Relaxed structures: amorphous SiO2/HfO2 with an oxide layer of 75% Yb and 25% B

Each slab has the added oxide between SiO2 below and HfO2 above. Learned potentials melted, quenched and relaxed it. DFT then relaxed only its middle, for up to 12 steps.

A slab (B2Hf24O108Si24Yb6), relaxed in r2SCAN:
164
Lattice="10.5 0 0 0 10.5 0 0 0 29" pbc="T T F"
O 9.89 1.242 5.215
O 2.17 0.05 5.256
O 4.675 0.869 5.281
O 7.197 1.579 5.458
O 4.207 8.718 5.618
O 5.341 3.475 5.737
Si 0.76 0.581 5.909
Si 3.661 10.243 5.886
Si 5.706 1.906 6.001
O 4.379 6.017 5.995
O 2.787 3.875 6.098
Si 8.631 1.666 6.209
Si 4.265 4.461 6.45
Si 4.683 7.5 6.608
O 0.191 9.733 6.615
O 1.183 1.843 6.834
O 8.65 3.185 6.798
O 0.354 4.46 6.766
O 6.298 7.531 6.87
Si 1.56 3.396 7.045
O 8.454 5.859 7.173
Si 9.352 4.511 7.402
O 8.646 0.603 7.451
O 3.704 10.429 7.511
O 5.608 1.663 7.618
Si 7.62 7.162 7.757
O 8.622 8.437 7.754
Si 9.533 9.768 7.758
O 3.813 7.754 7.964
O 4.452 4.374 8.075
Si 4.726 0.668 8.541
O 2.054 3.38 8.591
O 1.82 5.987 8.896
O 9.582 4.357 8.998
Si 3.584 3.41 9.181
Si 2.862 7.277 9.216
O 7.332 6.825 9.347
O 10.111 9.779 9.259
O 3.989 1.837 9.41
O 1.856 8.545 9.433
O 5.404 10.009 9.411
Si 0.325 5.52 9.499
O 10.176 7.039 9.606
Si 0.347 8.522 9.942
O 3.655 7.108 10.597
O 3.595 4.008 10.679
O 6.821 0.998 10.891
O 0.569 4.83 10.911
Si 7.464 7.353 10.876
O 7.36 8.951 10.872
Si 6.135 10.042 10.861
O 0.194 8.715 11.551
O 6.377 6.599 11.811
O 8.802 6.931 11.855
Si 7.596 1.693 12.137
O 5.116 9.608 12.053
O 9.162 1.387 12.209
O 7.156 3.247 12.284
Si 3.57 3.792 12.294
Yb 4.485 7.43 12.433
Si 0.738 4.852 12.483
Si 10.128 7.651 12.61
O 4.442 2.616 12.916
O 1.989 3.911 12.85
Yb 7.717 5.127 12.913
O 4.098 5.247 12.899
O 0.708 6.453 12.902
O 1.51 0.189 13.214
O 9.871 4.295 13.193
O 6.922 1.012 13.473
Yb 10.102 0.59 13.824
O 9.819 8.432 14.018
Yb 5.266 10.386 14.156
B 4.453 5.193 14.333
O 6.018 8.439 14.339
Yb 6.078 2.891 14.409
O 5.983 5.147 14.352
O 3.221 8.965 14.525
Si 2.303 10.329 14.535
O 8.184 6.393 14.581
Si 9.699 3.737 14.798
O 4.185 6.567 14.791
O 0.056 2.388 14.944
O 8.104 3.624 14.854
O 3.361 0.938 15.047
O 3.973 4.125 15.111
Hf 6.334 6.913 15.405
O 10.283 5.102 15.58
O 1.046 10.2 15.639
O 1.296 6.96 15.716
Hf 9.539 7.173 15.68
O 6.038 1.211 15.788
Yb 2.859 2.722 16.143
Hf 3.196 7.652 16.2
O 7.824 7.738 16.682
Si 1.066 5.619 16.788
B 1.118 9.719 16.953
O 1.352 4.018 17.127
O 5.141 7.358 17.056
O 2.373 9.275 17.351
O 4.519 2.673 17.45
O 2.608 6.121 17.497
O 10.335 6.394 17.634
O 10.446 9.664 17.618
Hf 5.957 1.151 17.732
O 4.944 9.879 17.763
O 9.443 2.935 18.058
Hf 6.496 8.516 18.213
O 7.526 10.327 18.274
O 2.3 1.876 18.498
O 6.698 2.519 18.925
Hf 0.724 3.017 18.909
O 7.754 5.33 18.972
Hf 3.919 2.913 19.334
Hf 3.648 9.595 19.333
Hf 9.338 9.87 19.288
Hf 8.236 3.509 19.437
Hf 9.267 6.525 19.374
O 8.006 8.116 19.399
Hf 3.281 6.049 19.478
O 2.304 4.321 19.584
O 2.684 7.943 19.6
O 4.691 1.055 19.773
O 10.305 1.137 19.837
O 4.826 4.75 19.785
O 5.203 8.334 19.8
O 10.188 4.64 19.892
O 10.376 8.226 19.912
O 3.794 2.913 21.469
O 9.046 2.907 21.465
O 3.787 6.422 21.473
O 9.039 6.417 21.465
O 3.785 9.92 21.47
O 9.036 9.917 21.463
O 1.073 2.914 21.657
O 6.322 2.915 21.657
O 1.065 6.416 21.664
O 6.314 6.417 21.666
O 1.063 9.918 21.664
O 6.313 9.916 21.665
Hf 10.451 1.166 21.949
Hf 10.456 4.662 21.948
Hf 10.45 8.167 21.95
Hf 5.201 1.167 21.952
Hf 5.205 4.664 21.953
Hf 5.199 8.168 21.958
Hf 7.79 2.912 23.048
Hf 7.786 9.915 23.05
Hf 2.538 2.914 23.051
Hf 2.536 6.417 23.055
Hf 7.789 6.414 23.05
Hf 2.534 9.918 23.054
O 3.829 1.167 23.426
O 9.079 1.161 23.423
O 3.833 4.665 23.422
O 9.084 4.661 23.416
O 3.828 8.172 23.43
O 9.08 8.166 23.42
O 1.387 1.17 23.479
O 6.639 1.168 23.478
O 1.393 4.664 23.477
O 6.645 4.663 23.478
O 1.387 8.167 23.477
O 6.64 8.166 23.48

A slab (B2Hf24O108Si24Yb6), relaxed in r2SCAN:
164
Lattice="10.5 0 0 0 10.5 0 0 0 29" pbc="T T F"
O 2.688 8.373 5.184
O 5.634 8.903 5.224
O 8.114 7.74 5.281
O 8.917 5.226 5.516
O 0.233 7.231 5.506
O 9.83 2.774 5.729
O 7.098 3.295 5.933
O 2.514 5.866 5.854
Si 9.237 6.753 5.944
Si 4.132 8.754 5.886
O 1.936 1.716 6.004
Si 1.753 7.309 6.032
Si 7.04 8.724 6.028
O 4.581 2.198 6.194
Si 8.638 3.799 6.23
O 4.945 4.82 6.175
O 7.721 10.191 6.247
O 3.812 10.216 6.494
O 10.269 0.332 6.6
Si 0.407 1.832 6.556
Si 5.612 3.394 6.598
Si 3.354 1.25 6.705
Si 3.883 5.871 6.749
O 4.424 7.41 6.774
Si 8.854 0.055 7.36
O 6.888 8.104 7.55
O 9.16 6.843 7.567
O 1.863 7.658 7.651
O 8.757 3.938 7.856
O 0.353 2.418 8.094
O 8.46 1.379 8.21
O 5.71 3.415 8.202
O 3.043 1.366 8.274
O 3.432 5.638 8.304
Si 8.254 7.881 8.421
O 9.001 9.326 8.404
Si 9.342 2.672 8.688
Si 2.546 6.866 8.929
O 3.453 7.967 9.697
Si 3.444 1.117 9.795
Si 5.536 3.217 9.799
O 8.102 7.324 9.895
O 4.47 10.382 10
O 1.473 6.38 10.064
O 4.154 2.508 10.247
O 6.73 2.26 10.338
O 9.265 2.826 10.284
O 2.091 0.714 10.537
O 5.704 4.621 10.639
Si 4.357 8.897 10.645
O 5.824 8.264 10.695
Si 7.258 7.783 11.188
Si 8.03 2.462 11.27
O 10.253 10.27 11.362
Si 1.592 6.42 11.702
Si 1.065 0.667 11.758
Si 6.49 4.951 12.013
O 7.982 8.989 11.954
O 7.141 6.425 12.057
O 8.206 1.16 12.198
O 7.696 3.795 12.205
O 3.007 5.836 12.171
O 3.83 8.991 12.176
O 0.676 2.079 12.318
O 1.456 7.928 12.327
Si 8.957 10.211 12.331
O 0.363 5.604 12.416
O 1.78 10.406 13.049
Si 2.485 8.929 13.093
O 5.781 4.774 13.45
O 3.207 2.953 13.801
Yb 3.671 5.041 13.891
Si 0.023 5.081 13.915
O 9.374 9.926 13.864
O 9.828 3.615 13.98
Yb 1.109 2.399 14.304
Yb 7.789 4.061 14.541
O 9.284 5.904 14.61
O 2.776 8.572 14.635
B 3.805 2.141 14.728
O 1.452 4.81 14.741
B 10.288 9.966 14.897
O 5.103 2.168 15.02
O 0.057 0.72 15.448
O 2.852 1.39 15.461
O 3.994 6.466 15.506
O 0.229 8.857 15.499
O 7.989 2.283 15.608
O 7.142 7.856 15.932
Yb 9.245 7.428 16.047
O 6.744 4.949 16.325
Hf 2.497 7.805 16.439
O 0.868 6.589 16.545
Hf 5.675 6.851 16.545
O 0.744 2.875 16.581
Yb 6.133 1.999 16.788
Hf 9.27 1.44 16.875
Hf 1.463 4.757 17.183
Hf 2.231 1.487 17.334
O 7.503 0.595 17.468
O 4.313 8.192 17.542
O 4.361 1.19 17.82
O 2.914 6.07 17.825
O 8.751 6.282 17.835
O 8.726 3.163 17.933
O 2.924 3.341 17.865
O 2.263 9.952 17.859
O 9.619 10.037 18.016
Hf 7.394 4.779 18.253
O 5.881 6.19 18.54
O 5.96 3.306 18.587
O 0.591 1.587 18.79
O 0.451 4.726 18.922
Hf 4.167 9.928 18.993
O 0.773 7.784 19.131
O 6.036 9.605 19.157
Hf 7.929 10.078 19.178
Hf 4.071 6.572 19.334
Hf 4.202 2.927 19.392
Yb 0.684 9.823 19.431
Hf 9.906 3.023 19.529
Hf 9.845 6.599 19.488
O 3.275 1.179 19.984
O 8.577 1.323 19.998
O 3.554 4.74 20.011
O 8.549 4.746 19.996
O 3.341 8.324 19.998
O 8.635 8.26 19.954
O 4.596 3.016 21.59
O 9.847 3.008 21.592
O 4.602 6.508 21.59
O 9.851 6.511 21.589
O 4.601 10.006 21.593
O 9.85 10.008 21.592
O 2.071 3.009 21.787
O 7.321 3.009 21.786
O 2.077 6.511 21.782
O 7.326 6.511 21.789
O 2.074 10.01 21.787
O 7.324 10.008 21.784
Hf 3.187 1.26 22.076
Hf 8.438 1.26 22.076
Hf 3.189 4.76 22.074
Hf 8.438 4.76 22.075
Hf 3.193 8.26 22.076
Hf 8.442 8.259 22.077
Hf 0.601 3.008 23.176
Hf 5.85 3.01 23.174
Hf 0.608 6.509 23.171
Hf 5.855 6.509 23.176
Hf 0.605 10.007 23.175
Hf 5.858 10.008 23.174
O 4.561 1.265 23.545
O 9.81 1.26 23.549
O 9.811 4.762 23.546
O 4.566 8.258 23.55
O 9.817 8.261 23.549
O 1.751 1.258 23.603
O 7.001 1.258 23.599
O 1.751 4.76 23.597
O 4.558 4.762 23.55
O 7 4.758 23.6
O 1.757 8.258 23.599
O 7.007 8.261 23.601

A slab (B2Hf24O108Si24Yb6), relaxed in r2SCAN:
164
Lattice="10.5 0 0 0 10.5 0 0 0 29" pbc="T T F"
O 8.064 9.692 5.218
O 6.904 7.275 5.459
O 8.141 2.042 5.659
O 1.685 6.778 5.729
O 9.667 7.594 5.733
O 1.143 9.414 5.722
O 4.306 6.373 5.855
Si 8.178 8.204 5.923
O 1.596 1.596 6.036
O 2.412 4.269 6.096
Si 8.206 0.493 6.212
Si 0.683 7.931 6.256
O 10.346 3.455 6.411
Si 2.838 5.842 6.382
Si 5.647 7.048 6.511
Si 0.858 0.258 6.604
O 9.749 0.4 6.726
Si 1.409 3.101 6.669
Si 8.802 3.103 6.735
O 8.108 4.556 6.91
O 5.395 8.51 7.24
O 6.993 0.261 7.307
O 7.948 8.412 7.543
O 6.148 6.028 7.659
O 0.767 7.976 7.887
O 2.857 6.079 7.976
Si 6.639 9.309 7.976
O 8.52 2.298 8.132
O 1.36 10.481 8.127
Si 7.375 5.182 8.227
O 1.627 2.932 8.256
Si 0.899 9.18 8.977
O 6.852 3.969 9.161
O 10.369 4.626 9.25
O 8.259 5.945 9.373
Si 7.758 2.686 9.521
Si 3.401 5.669 9.5
O 6.142 9.529 9.47
Si 1.18 3.712 9.583
O 9.977 9.369 9.772
O 2.087 9.14 10.041
O 7.256 1.329 10.117
O 4.62 4.742 10.053
O 2.189 4.799 10.109
O 3.68 7.091 10.174
Si 9.278 5.119 10.32
O 0.793 2.63 10.707
Si 6.571 10.469 10.711
O 8.8 3.387 10.751
Si 2.695 8.027 11.025
Si 9.383 9.734 11.238
O 1.411 7.097 11.361
O 7.786 9.614 11.367
O 5.34 0.456 11.607
O 9.738 0.779 11.621
O 9.665 5.927 11.632
Si 10.042 2.359 11.682
Si 4.897 4.426 11.664
O 5.768 3.031 11.773
O 3.428 8.702 12.247
Si 0.137 7.069 12.335
O 10.008 8.655 12.305
O 5.634 5.615 12.409
O 3.465 4.097 12.462
Si 5.637 1.685 12.71
O 10.172 2.947 13.117
O 6.896 1.168 13.519
O 4.346 2.025 13.694
O 0.569 6.96 13.843
Si 3.434 3.403 13.938
Si 3.485 8.788 13.876
O 7.732 6.86 14.197
O 4.662 9.788 14.322
Yb 5.728 6.088 14.417
O 3.64 7.284 14.448
O 2.164 9.638 14.366
O 2.118 2.632 14.507
Yb 0.067 9.081 14.649
B 7.589 7.9 15.009
Hf 0.058 2.824 15.106
O 3.918 4.499 15.056
O 8.41 9.028 15.075
Yb 6.552 10.333 15.158
O 8.626 3.043 15.416
Yb 3.286 0.82 15.471
O 6.665 4.478 15.616
Yb 2.057 6.219 15.637
O 6.312 8.011 15.695
O 0.153 0.857 15.785
O 0.492 4.588 15.92
O 5.278 1.164 16.018
B 7.828 3.92 16.084
O 0.765 7.885 16.099
Yb 5.043 4.448 17.182
O 3.862 6.502 17.156
O 3.328 2.091 17.323
O 8.305 4.197 17.399
O 4.074 9.702 17.531
O 6.588 9.895 17.587
Hf 5.346 7.967 17.724
O 1.478 9.764 17.728
O 0.682 2.727 17.798
O 1.415 6.123 17.784
O 6.299 6.18 17.774
Hf 0.102 0.755 17.873
O 6.154 2.764 17.881
Hf 5.163 1.025 18.005
Hf 10.428 4.659 18.049
Hf 0.323 7.967 17.987
O 9.395 6.574 18.202
O 9.481 9.423 18.272
O 8.825 1.271 18.664
O 3.721 4.35 18.909
Hf 2.468 2.668 19.086
Hf 7.704 2.915 19.157
Hf 7.72 6.021 19.168
Hf 2.874 6.144 19.162
Hf 2.839 9.689 19.205
Hf 7.78 9.931 19.16
O 4.019 7.897 19.346
O 3.778 0.981 19.523
O 6.855 8.028 19.478
O 1.231 0.946 19.619
O 9.106 4.383 19.596
O 1.319 4.472 19.643
O 6.539 0.989 19.691
O 6.507 4.497 19.743
O 1.437 7.961 19.662
O 2.491 2.726 21.286
O 7.747 2.723 21.294
O 2.496 6.222 21.286
O 7.747 6.216 21.291
O 2.491 9.72 21.285
O 7.741 9.726 21.293
O 5.217 2.722 21.48
O 10.467 2.726 21.49
O 5.219 6.222 21.488
O 10.468 6.226 21.483
O 5.215 9.725 21.488
O 10.461 9.723 21.478
Hf 1.077 0.972 21.766
Hf 6.332 0.975 21.777
Hf 1.082 4.477 21.771
Hf 6.334 4.472 21.774
Hf 1.081 7.976 21.768
Hf 6.329 7.974 21.774
Hf 3.744 2.722 22.87
Hf 8.995 2.724 22.881
Hf 3.743 6.221 22.874
Hf 8.997 6.223 22.876
Hf 3.741 9.722 22.873
Hf 8.995 9.722 22.875
O 2.444 0.972 23.239
O 2.446 4.478 23.249
O 2.448 7.974 23.243
O 7.7 7.972 23.244
O 4.886 0.977 23.298
O 7.697 0.977 23.253
O 10.139 0.968 23.294
O 4.888 4.468 23.293
O 7.698 4.472 23.252
O 10.141 4.478 23.299
O 4.889 7.972 23.299
O 10.142 7.975 23.296

A slab (B2Hf24O108Si24Yb6), relaxed in r2SCAN:
164
Lattice="10.5 0 0 0 10.5 0 0 0 29" pbc="T T F"
O 3.106 8.949 5.186
O 0.48 10.253 5.215
O 5.95 8.423 5.337
O 4.925 0.256 5.666
O 8.492 9.428 5.773
O 8.967 1.576 5.915
Si 4.584 9.181 5.863
Si 1.683 9.349 5.909
O 7.892 6.78 6.012
Si 9.61 0.079 6.093
Si 7.364 8.308 6.181
O 0.907 7.991 6.302
O 6.48 2.259 6.429
O 8.209 4.13 6.605
O 10.202 5.732 6.724
Si 8.014 2.541 6.837
Si 5.309 1.259 6.87
Si 8.597 5.654 6.956
O 3.987 2.076 7.239
O 2.145 10.183 7.22
Si 0.682 6.831 7.38
O 4.511 8.769 7.457
O 10.131 0.107 7.65
O 2.105 6.207 7.752
O 7.072 8.589 7.764
O 5.833 0.377 8.133
Si 1.116 0.447 8.214
O 1.533 2.036 8.199
O 8.243 2.182 8.409
Si 3.064 2.583 8.437
Si 5.747 9.278 8.403
O 3.358 4.165 8.504
O 8.265 6.064 8.505
O 0.012 7.313 8.785
Si 2.675 5.5 9.072
Si 9.139 6.955 9.581
O 1.135 10.207 9.627
O 3.401 1.729 9.772
O 8.524 8.426 9.95
O 5.753 8.803 9.934
Si 8.723 2.156 9.961
O 1.407 4.93 9.963
O 3.511 6.545 9.997
O 10.19 2.87 10.18
O 8.79 0.58 10.284
O 9.377 6.199 10.949
Si 0.728 3.843 10.951
Si 8.715 9.65 10.986
O 7.774 2.854 11.091
Si 1.187 9.719 11.15
Si 2.912 1.656 11.307
O 2.037 8.356 11.303
Si 3.281 7.346 11.415
Si 6.246 8.336 11.434
O 2.044 3.022 11.608
O 10.179 9.461 11.746
O 2.014 0.423 11.848
O 7.336 9.517 11.895
O 4.659 8.088 11.974
O 4.313 1.635 12.059
O 6.853 6.984 12.115
O 5.034 4.32 12.297
O 0.245 4.464 12.357
O 3.101 6.264 12.594
Si 7.832 2.709 12.732
Si 4.953 2.857 12.896
Yb 9.217 5.912 12.965
O 8.844 1.587 13.235
O 6.374 2.236 13.332
Yb 5.25 6.144 13.334
O 8.036 4.196 13.433
Yb 2.058 4.682 13.576
O 3.774 3.002 14.049
O 0.578 6.069 14.307
Yb 8.354 0.513 14.982
O 2.58 0.682 14.968
O 4.984 7.828 14.995
O 5.806 4.689 15.082
O 7.097 9.063 15.129
Si 3.039 2.182 15.25
O 1.635 3.11 15.167
O 3.651 5.58 15.218
O 8.095 6.392 15.271
O 10.034 8.633 15.524
O 9.719 3.865 15.637
Hf 7.806 4.409 15.62
O 10.398 1.147 15.685
B 5.995 8.459 15.656
O 7.515 2.2 15.888
B 4.774 5.076 15.861
O 2.205 8.285 15.864
Si 0.255 2.724 16.012
Hf 0.641 6.935 16.01
Hf 1.307 10.125 16.147
O 3.878 2.463 16.574
Hf 8.377 8.148 16.614
Hf 3.781 7.272 16.668
O 5.953 8.241 17.067
O 8.34 10.235 17.095
O 4.901 5.496 17.2
O 2.055 6.102 17.278
O 9.661 6.552 17.324
O 7.262 4.155 17.535
O 2.607 0.197 17.576
O 0.664 2.814 17.553
O 5.729 0.587 17.801
Hf 7.197 2.011 17.831
O 0.359 9.511 17.824
Hf 3.969 1.567 18.364
O 9.011 1.856 18.644
O 3.478 7.843 18.587
O 8.39 8.238 18.742
O 5.584 2.885 18.928
Hf 9.282 10.366 18.89
Hf 5.88 4.797 18.985
Yb 5.847 9.431 19.101
O 2.613 2.77 19.197
Yb 2.065 9.431 19.249
Hf 2.246 6.152 19.277
Hf 9.412 6.628 19.337
Hf 0.743 2.665 19.449
O 0.769 7.547 19.511
O 0.547 4.938 19.733
O 0.576 0.536 19.836
O 4.076 5.394 19.79
O 7.626 5.555 19.767
O 4.033 10.458 19.781
O 7.492 10.486 19.839
O 2.312 1.56 21.458
O 5.813 1.56 21.461
O 9.313 1.561 21.461
O 2.314 6.812 21.467
O 5.813 6.808 21.464
O 9.316 6.812 21.464
O 2.316 4.285 21.656
O 5.815 4.282 21.658
O 9.316 4.285 21.661
O 2.316 9.533 21.659
O 5.816 9.531 21.656
O 9.314 9.533 21.658
Hf 0.564 0.148 21.942
Hf 4.067 0.146 21.941
Hf 7.566 0.148 21.944
Hf 0.566 5.4 21.949
Hf 4.066 5.399 21.946
Hf 7.566 5.397 21.946
Hf 2.315 2.81 23.044
Hf 5.814 2.809 23.047
Hf 9.315 2.81 23.047
Hf 5.815 8.061 23.048
Hf 9.314 8.061 23.048
Hf 2.314 8.062 23.052
O 0.565 1.515 23.414
O 4.065 1.514 23.412
O 7.566 1.514 23.418
O 0.564 6.766 23.422
O 4.066 6.765 23.42
O 7.565 6.765 23.417
O 0.568 3.955 23.471
O 4.065 3.956 23.471
O 7.564 3.955 23.473
O 0.564 9.209 23.471
O 4.066 9.207 23.472
O 7.563 9.206 23.472

A slab (B2Hf24O108Si24Yb6), relaxed in r2SCAN:
164
Lattice="10.5 0 0 0 10.5 0 0 0 29" pbc="T T F"
O 5.563 3.87 5.207
O 8.309 4.967 5.221
O 2.836 3.386 5.441
O 0.028 6.51 5.48
O 0.514 9.245 5.596
O 0.252 3.848 5.704
O 1.137 1.319 5.898
Si 7.028 4.199 5.908
Si 9.777 5.136 5.943
O 6.629 0.207 6.101
O 9.182 0.542 6.12
O 7.637 2.713 6.117
Si 4.324 3.213 6.083
O 4.456 1.588 6.212
Si 1.472 2.885 6.177
Si 0.607 7.782 6.31
O 4.326 9.26 6.26
Si 0.201 0.11 6.431
Si 7.81 1.194 6.616
O 2.194 7.564 6.629
Si 5.103 0.162 6.653
O 6.644 5.121 7.204
Si 3.623 8.075 7.199
O 4.559 6.758 7.413
O 4.365 4.037 7.505
O 9.522 5.233 7.53
O 10.154 7.907 7.634
O 1.792 2.909 7.769
Si 5.218 5.362 7.972
O 0.399 10.289 8.053
O 7.838 1.337 8.218
O 5.194 0.178 8.261
O 3.38 8.829 8.625
Si 10.381 8.952 8.866
Si 9.319 4.747 9.061
O 8.218 3.589 9.313
Si 1.608 3.369 9.355
Si 4.526 9.738 9.358
O 0.224 4.186 9.524
Si 7.799 2.081 9.608
O 5.235 5.276 9.582
O 8.969 9.297 9.596
O 2.699 4.575 9.664
O 5.642 8.7 9.882
O 6.302 1.988 10.148
O 8.821 5.887 10.103
O 0.885 8.582 10.104
O 4.162 0.345 10.502
O 1.593 2.213 10.454
Si 4.039 4.691 10.54
O 8.741 1.266 10.665
Si 5.015 1.667 11.015
Si 8.741 10.164 10.956
O 4.251 3.124 11.072
O 6.929 7.041 11.436
Si 6.257 8.491 11.362
Si 8.171 6.045 11.573
O 7.369 9.662 11.629
Si 0.939 9.092 11.659
O 4.05 5.45 11.943
O 10.035 9.927 11.924
O 2.059 10.127 12.103
O 7.657 4.71 12.372
O 5.052 8.559 12.413
Yb 1.107 1.728 12.479
O 9.27 6.745 12.522
O 5.193 1.385 12.56
O 1.071 7.841 12.702
O 1.738 3.823 12.946
Yb 3.902 10.305 13.265
Yb 3.895 3.308 13.351
Si 10.464 7.015 13.544
Yb 4.375 6.811 13.616
O 2.8 1.593 13.717
B 1.827 4.856 13.805
O 9.985 1.861 13.939
Si 7.115 4.627 13.932
O 6.255 3.178 14.11
O 0.684 5.642 14.12
O 6.05 5.772 14.246
O 3.033 5.174 14.371
O 3.874 8.631 14.701
O 8.445 4.516 14.918
O 9.949 7.529 14.979
O 5.605 0.606 15.062
Si 5.964 2.139 15.391
Hf 9.37 2.755 15.439
O 4.671 2.818 16.112
O 0.39 3.872 16.08
Yb 5.195 9.311 16.143
Hf 10.219 5.945 16.191
O 7.328 2.372 16.289
O 6.773 8.058 16.388
O 1.206 6.499 17.28
O 9.521 2.147 17.546
O 9.293 7.224 17.617
O 2.307 9.914 17.72
O 2.382 2.099 17.765
O 9.255 4.71 17.796
O 9.359 9.809 17.841
O 6.269 10.207 17.763
Hf 4.047 3.334 17.932
O 2.473 4.516 17.911
O 5.973 4.351 17.959
Hf 7.704 8.555 17.989
Hf 0.768 3.266 18.06
Hf 7.766 3.365 18.103
Yb 0.716 8.537 18.054
O 5.286 7.662 18.765
O 2.979 7.692 19.063
Hf 2.357 0.62 19.178
O 4.42 1.789 19.192
B 4.16 8.321 19.178
Hf 9.456 0.621 19.306
O 7.609 1.834 19.338
Hf 2.135 5.917 19.312
Hf 6.017 0.578 19.434
Hf 5.966 5.799 19.415
Hf 9.359 6.029 19.388
O 7.604 7.043 19.444
O 0.618 1.798 19.476
O 0.565 4.52 19.745
O 0.495 7.096 19.714
O 4.135 4.837 19.78
O 4.231 9.617 19.759
O 0.639 9.857 19.827
O 7.666 4.545 19.859
O 7.671 9.793 19.878
O 2.376 0.466 21.472
O 5.881 0.463 21.472
O 9.379 0.467 21.473
O 2.385 5.716 21.486
O 5.884 5.715 21.486
O 9.387 5.72 21.492
O 2.38 3.189 21.677
O 5.883 3.188 21.674
O 9.383 3.192 21.68
O 2.385 8.436 21.669
O 5.883 8.434 21.67
O 9.384 8.439 21.678
Hf 0.633 4.307 21.973
Hf 4.133 4.304 21.966
Hf 7.632 4.306 21.971
Hf 0.634 9.554 21.954
Hf 4.134 9.552 21.952
Hf 7.632 9.552 21.956
Hf 2.379 1.714 23.06
Hf 5.881 1.714 23.059
Hf 9.38 1.714 23.062
Hf 2.386 6.969 23.067
Hf 5.883 6.968 23.068
Hf 9.386 6.971 23.074
O 0.628 0.419 23.429
O 4.131 0.421 23.424
O 7.629 0.419 23.428
O 0.641 5.673 23.449
O 4.136 5.672 23.441
O 7.634 5.673 23.446
O 0.63 2.861 23.495
O 4.13 2.862 23.489
O 7.629 2.861 23.493
O 0.638 8.117 23.488
O 4.134 8.117 23.488
O 7.632 8.116 23.489

A slab (B2Hf24O108Si24Yb6), relaxed in r2SCAN:
164
Lattice="10.5 0 0 0 10.5 0 0 0 29" pbc="T T F"
O 8.124 0.929 5.244
O 9.106 3.44 5.445
O 7.974 6.078 5.388
O 0.269 1.223 5.516
O 7.489 8.835 5.461
O 5.513 0.102 5.558
Si 9.298 1.867 5.882
Si 7.098 10.354 5.906
O 2.879 0.58 6.056
O 4.642 2.486 6.149
Si 7.268 7.373 6.142
Si 8.251 4.642 6.167
O 5.643 7.14 6.181
O 1.047 9.253 6.321
Si 1.318 0.357 6.437
Si 4.408 0.924 6.441
O 6.774 4.021 6.367
O 4.247 4.987 6.404
O 2.831 7.26 6.5
Si 5.257 3.793 6.835
Si 4.265 6.544 6.824
Si 1.547 7.996 7.227
O 7.22 0.104 7.518
O 9.171 1.807 7.502
O 0.276 7.023 7.51
O 9.016 5.047 7.556
O 8.074 7.434 7.575
O 4.71 0.629 8.031
O 1.049 0.831 7.974
Si 9.333 6.546 8.13
O 5.75 8.758 8.334
O 5.366 3.629 8.448
O 4.401 6.579 8.446
O 2.059 8.61 8.635
Si 6.03 10.327 8.572
Si 10.263 1.562 8.655
O 2.837 3.448 9.008
O 0.345 2.956 9.242
Si 5.183 7.659 9.363
Si 4.365 3.402 9.672
O 9.119 6.484 9.733
O 9.459 0.961 9.95
O 6.455 7.071 10.146
O 6.3 10.476 10.11
Si 1.628 3.264 10.172
Si 2.478 8.517 10.175
O 4.068 8.309 10.366
O 4.933 2.132 10.508
Si 7.972 7.216 10.682
O 1.569 7.266 10.678
O 4.569 4.564 10.826
O 1.294 4.671 10.948
O 8.617 8.632 11.002
O 1.855 9.684 11.107
Si 5.879 1.028 11.265
O 2.083 2.186 11.266
Si 8.961 1.551 11.408
O 7.354 1.571 11.675
Si 1.587 6.029 11.764
O 9.542 2.95 11.893
Yb 10.47 8.659 11.861
O 7.932 6.37 12.079
Si 5.273 4.54 12.268
O 4.931 0.399 12.375
O 9.597 0.355 12.392
Yb 2.863 0.629 12.447
O 6.878 4.288 12.462
O 0.193 6.479 12.527
O 2.876 6.055 12.666
Yb 9.302 4.775 12.828
O 5.538 6.078 12.891
B 6.958 5.761 13
O 4.428 3.767 13.444
Si 9.503 0.103 13.999
O 10.215 9.128 14.007
O 2.399 9.624 14.081
B 3.475 3.148 14.294
O 7.601 5.764 14.27
O 3.301 1.817 14.363
Yb 3.949 6.001 14.486
O 8.017 0.045 14.597
O 10.259 1.255 14.833
O 10.027 4.921 14.829
O 2.801 4.072 15.066
O 2.001 6.566 15.185
Hf 1.261 8.365 15.239
O 5.194 7.376 15.481
Yb 3.767 0.024 15.632
Hf 1.115 4.877 15.929
O 5.771 10.454 15.856
Hf 8.526 6.241 15.958
Si 7.292 10.117 16.006
O 10.157 7.457 16.247
O 7.81 8.645 16.431
O 2.568 8.863 16.589
Hf 9.878 1.661 16.739
O 0.78 3.056 16.909
Si 5.441 6.982 17.011
O 8.823 4.708 17.147
O 8.048 0.615 17.225
O 0.286 0.043 17.3
O 4.405 5.702 17.261
O 6.94 6.33 17.336
O 3.702 0.339 17.735
O 1.045 5.386 17.849
Yb 9.342 8.755 17.953
O 5.044 8.129 18.094
Hf 3.189 8.771 18.448
O 4.267 3.247 18.771
O 0.895 8.6 18.829
O 9.914 1.954 18.855
Hf 7.917 5.111 18.915
O 9.257 6.93 18.937
O 7.519 3.099 18.963
Hf 0.782 3.55 18.953
Hf 4.138 5.193 19.163
O 2.829 6.986 19.241
Hf 0.743 0.301 19.329
Hf 7.748 1.257 19.347
Hf 4.036 1.417 19.328
O 1.957 1.958 19.33
Hf 0.783 6.622 19.423
O 5.937 0.515 19.607
O 6.02 5.173 19.813
O 9.308 10.159 19.78
O 9.773 4.649 19.851
O 2.225 4.678 19.924
O 2.643 10.111 19.914
O 0.724 0.913 21.488
O 4.223 0.92 21.484
O 7.724 0.92 21.486
O 0.727 6.163 21.492
O 4.224 6.171 21.489
O 7.723 6.172 21.492
O 0.726 3.637 21.682
O 4.225 3.645 21.685
O 7.728 3.646 21.68
O 0.724 8.887 21.673
O 4.225 8.893 21.687
O 7.723 8.894 21.685
Hf 2.474 4.758 21.974
Hf 5.976 4.762 21.97
Hf 9.478 4.76 21.973
Hf 2.473 10.007 21.966
Hf 5.974 10.01 21.972
Hf 9.475 10.009 21.967
Hf 0.724 2.169 23.073
Hf 4.223 2.172 23.07
Hf 7.725 2.176 23.069
Hf 0.725 7.424 23.071
Hf 4.224 7.422 23.076
Hf 7.724 7.425 23.076
O 2.473 0.877 23.438
O 5.971 0.882 23.441
O 9.473 0.879 23.44
O 2.477 6.129 23.446
O 5.972 6.131 23.444
O 9.475 6.131 23.445
O 2.472 3.319 23.502
O 5.977 3.322 23.494
O 9.475 3.321 23.499
O 2.469 8.572 23.497
O 5.975 8.573 23.504
O 9.478 8.574 23.496
